Relaxed surfaces of Ba12Zn12SnZrS28 (I4/m)

Miller indices refer to the conventional cell with roughly a = 16.2 Å, c = 9.8 Å. A slab's termination, or an adsorbate's site, needn't be the most stable one. Unless it was free, the lattice is the bulk crystal's, which may come from another functional.

A (100) slab (24 Ba, 56 S, 2 Sn, 24 Zn and 2 Zr atoms), relaxed in r2SCAN with the first 40 atoms held:
108
Lattice="9.8772 0 0 0 16.4004 0 0 0 31.5445" pbc="T T F"
Zn 3.457 6.731 13.118
Zn 6.42 6.731 13.118
Zn 1.481 9.646 13.141
Zn 8.396 9.646 13.141
S 0 1.853 13.484
S 4.939 1.852 13.518
S 0 14.589 13.525
S 4.939 14.555 13.524
Zn 0 6.263 13.578
Zn 4.939 10.106 13.609
S 2.056 5.429 14.405
S 7.821 5.429 14.405
S 2.882 10.933 14.443
S 6.995 10.933 14.443
S 4.939 7.921 14.491
S 0 8.433 14.495
Ba 2.473 0.015 14.912
Ba 7.404 0.015 14.912
Ba 4.939 4.428 15.424
Ba 0 11.952 15.444
Ba 0 3.772 16.12
Ba 4.939 12.648 16.1
Ba 2.465 8.186 16.633
Ba 7.412 8.186 16.633
S 4.939 16.168 17.05
S 0 0.279 17.054
S 2.882 2.771 17.14
S 6.995 2.771 17.14
S 2.056 13.668 17.101
S 7.821 13.668 17.101
Zn 0 14.495 17.935
Zn 4.939 1.937 17.967
S 0 6.349 18.027
S 0 10.046 18.021
S 4.939 10.012 18.019
S 4.939 6.347 18.061
Zn 1.481 1.469 18.426
Zn 8.396 1.469 18.426
Zn 3.457 14.954 18.403
Zn 6.42 14.954 18.403
Ba 0 4.75 8.212
Ba 4.939 11.754 8.284
Ba 2.474 0.052 8.805
Ba 7.404 0.052 8.805
S 0 8.008 8.778
S 4.939 8.477 8.775
S 2.851 5.298 9.006
S 7.026 5.298 9.006
S 2.086 11.182 9.058
S 7.791 11.182 9.058
S 0 1.941 9.534
Zn 4.939 6.194 9.514
Zn 0 10.272 9.563
S 4.939 14.555 9.632
S 4.939 1.7 9.81
S 0 14.746 9.872
Zn 1.537 6.876 10.093
Zn 8.34 6.876 10.093
Zn 3.402 9.58 10.116
Zn 6.475 9.58 10.116
S 0 5.451 11.373
S 4.939 10.981 11.421
Ba 2.471 3.402 11.625
Ba 7.406 3.402 11.625
S 2.477 8.207 11.689
S 7.4 8.207 11.689
Ba 2.472 13.038 11.704
Ba 7.405 13.038 11.704
S 2.478 0.038 11.751
S 7.399 0.038 11.751
Zr 4.939 0.075 11.791
Sn 0 16.36 11.788
S 4.939 5.38 11.923
S 0 11.021 11.973
S 0 2.82 19.621
S 4.939 13.58 19.572
Zr 0 8.125 19.753
S 2.46 8.162 19.794
Sn 4.939 8.24 19.756
S 7.417 8.162 19.794
Ba 2.466 11.563 19.841
Ba 7.411 11.563 19.841
Ba 2.468 4.799 19.92
Ba 7.41 4.799 19.92
S 2.462 16.393 19.856
S 7.416 16.393 19.856
S 0 13.62 20.124
S 4.939 2.749 20.171
Zn 1.537 15.02 21.429
Zn 8.34 15.02 21.429
Zn 3.401 1.324 21.452
Zn 6.476 1.324 21.452
S 0 6.5 21.735
S 4.939 9.855 21.673
S 0 10.045 21.913
Zn 0 2.006 22.03
S 4.939 6.259 22.011
Zn 4.939 14.329 21.982
S 2.088 2.902 22.539
S 7.789 2.902 22.539
S 2.853 13.419 22.486
S 7.025 13.419 22.486
Ba 2.465 8.148 22.739
Ba 7.412 8.148 22.739
S 4.939 0.192 22.767
S 0 16.124 22.77
Ba 4.939 3.45 23.332
Ba 0 12.846 23.26

A (211) slab (24 Ba, 56 S, 2 Sn, 24 Zn and 2 Zr atoms), relaxed in r2SCAN with the first 44 atoms held:
108
Lattice="12.6046 0 0 -5.8049 17.8968 0 0 0 27.2552" pbc="T T F"
S 0.47 4.238 11.511
Zn 2.06 10.04 11.535
Zn 3.965 13.234 11.517
Ba 1.129 0.923 11.706
Zn -0.491 17.624 11.713
S 8.762 8.609 11.822
S -2.485 16.38 11.865
S 4.504 1.928 12.044
S 2.619 7.876 12.097
S -0.187 10.454 12.057
S 9.707 5.183 12.31
S 0.497 14.14 12.316
Zn -1.786 14.206 12.395
Ba 7.239 14.273 12.448
Ba 3.387 4.877 12.677
S 10.666 1.765 12.834
Ba 5.667 9.465 12.931
S 1.518 17.701 12.942
S 3.15 11.556 12.955
S 4.24 15.029 13.038
S 6.35 6.167 13.108
Zn 0.9 12.116 13.301
Zn 2.007 15.458 13.416
Ba 7.586 3.024 13.467
Sn 8.735 6.922 13.789
Ba -2.722 10.819 14.11
Zn -2.947 16.282 14.161
Zn 3.965 1.727 14.276
S -1.486 7.676 14.469
S -5.18 16.711 14.539
S 1.715 2.287 14.622
Ba -0.803 4.378 14.646
S -2.458 14.038 14.635
S 6.804 12.078 14.743
Ba 1.478 8.966 14.9
Ba 4.425 17.467 15.129
Zn 0.846 17.534 15.182
S 7.763 8.66 15.267
S -1.438 17.6 15.261
S 5.052 3.389 15.52
S 2.246 5.967 15.48
S 0.36 11.915 15.533
S 1.545 15.36 15.712
S 8.708 5.234 15.755
Sn -5.53 17.787 7.957
S 1.626 7.168 8.485
Zn 0.662 9.126 8.502
S 2.514 0.973 8.588
Ba 1.161 4.143 8.598
S -1.441 9.765 8.718
S -0.311 13.344 8.74
Zn 1.834 12.732 8.94
S 10.637 5.261 8.997
Ba -2.545 15.723 8.989
S 11.566 1.711 9.162
Ba 5.33 2.169 9.163
S 2.386 10.601 9.199
S 5.552 8.456 9.43
Ba 8.234 10.37 9.537
Zn 4.616 10.446 9.589
S 3.143 14.394 9.644
S 0.306 17.062 9.58
S 4.292 4.963 9.668
Zn 3.54 7.168 9.804
S 6.953 16.252 9.961
Zn -1.084 11.586 10.136
Zn 0.884 14.918 10.11
Ba 7.455 5.941 10.18
S 8.163 2.748 10.274
Zr 10.583 3.474 10.646
S 5.814 12.02 10.635
Ba 3.711 17.558 10.622
Ba -0.763 7.291 11.122
S -2.967 12.704 11.071
Ba 3.672 12.708 15.852
Zn -0.46 14.051 15.903
S 4.386 9.622 15.978
Zn 0.968 0.56 16.083
Zn 2.818 3.822 16.087
S 7.87 1.213 16.387
Ba 5.611 6.6 16.491
Zr 6.842 10.486 16.814
S 11.669 1.689 17.009
Ba -4.404 14.122 17.048
S -3.325 11.079 17.258
Zn 5.986 2.246 17.417
Ba 10.029 7.87 17.364
Zn -1.703 16.795 17.488
Zn 1.325 6.618 17.739
S 5.25 14.41 17.846
S 0.504 8.784 17.861
S -3.989 17.317 17.946
Zn 0.266 3.301 17.996
Ba 9.247 3.432 18.021
S -1.217 14.62 18.035
S -0.679 5.297 18.085
S 2.5 3.2 18.401
S 5.782 12.425 18.356
Ba -0.517 11.545 18.455
Zn 3.147 1.085 18.638
S 6.656 8.915 18.657
S 5.291 0.463 18.811
S 6.319 4.089 18.836
Ba 1.747 15.381 18.766
Ba 3.601 9.765 18.975
S 2.203 12.547 18.956
Zn 4.208 4.709 19.068
S 3.244 6.668 19.052

A (110) slab (12 Ba, 28 S, 1 Sn, 12 Zn and 1 Zr atoms), relaxed in r2SCAN with the first 24 atoms held:
54
Lattice="9.8772 0 0 4.9386 11.5968 0 0 0 27.361" pbc="T T F"
S 4.939 2.591 11.838
Zr 0 0 11.867
S 2.458 0 11.867
Sn 4.939 0 11.867
S 7.419 0 11.867
S 9.877 2.614 11.863
S 4.939 8.982 11.871
S 9.877 9.005 11.896
Ba 4.939 5.812 12.345
S 7.821 5.825 13.774
S 11.934 5.825 13.774
Ba 2.465 2.301 14.147
Ba 7.412 2.301 14.147
Ba 7.404 9.316 14.168
Ba 12.35 9.316 14.168
S 4.939 0.029 14.458
S 9.877 0.004 14.481
Zn 9.877 5.821 14.948
S 4.939 4.003 15.475
S 4.939 7.63 15.505
Zn 3.457 5.815 15.604
Zn 6.42 5.815 15.604
S 9.877 3.638 15.834
S 9.877 7.989 15.87
S 4.939 8.324 7.698
S 9.877 3.937 8.003
S 9.877 7.561 8.199
Zn 8.517 5.75 8.275
Zn 11.237 5.75 8.275
Zn 4.939 6.489 8.804
S 4.939 0.064 9.319
S 9.877 0.085 9.334
Ba 7.296 9.361 9.46
Ba 12.459 9.361 9.46
Ba 2.375 2.254 9.656
Ba 7.502 2.254 9.656
S 3.045 5.516 9.743
S 6.832 5.516 9.743
Ba 9.877 5.858 11.431
Zn 4.939 2.781 17.328
Zn 8.103 7.663 17.378
Zn 11.651 7.663 17.378
Zn 4.939 8.814 17.409
Ba 9.877 11.077 17.475
S 2.937 1.855 17.554
S 6.94 1.855 17.554
Ba 9.877 0.718 17.673
Zn 8.394 3.808 17.846
Zn 11.361 3.808 17.846
S 2.733 5.737 17.803
S 7.144 5.737 17.803
S 7.019 9.626 17.756
S 12.735 9.626 17.756
S 9.877 3.223 19.434
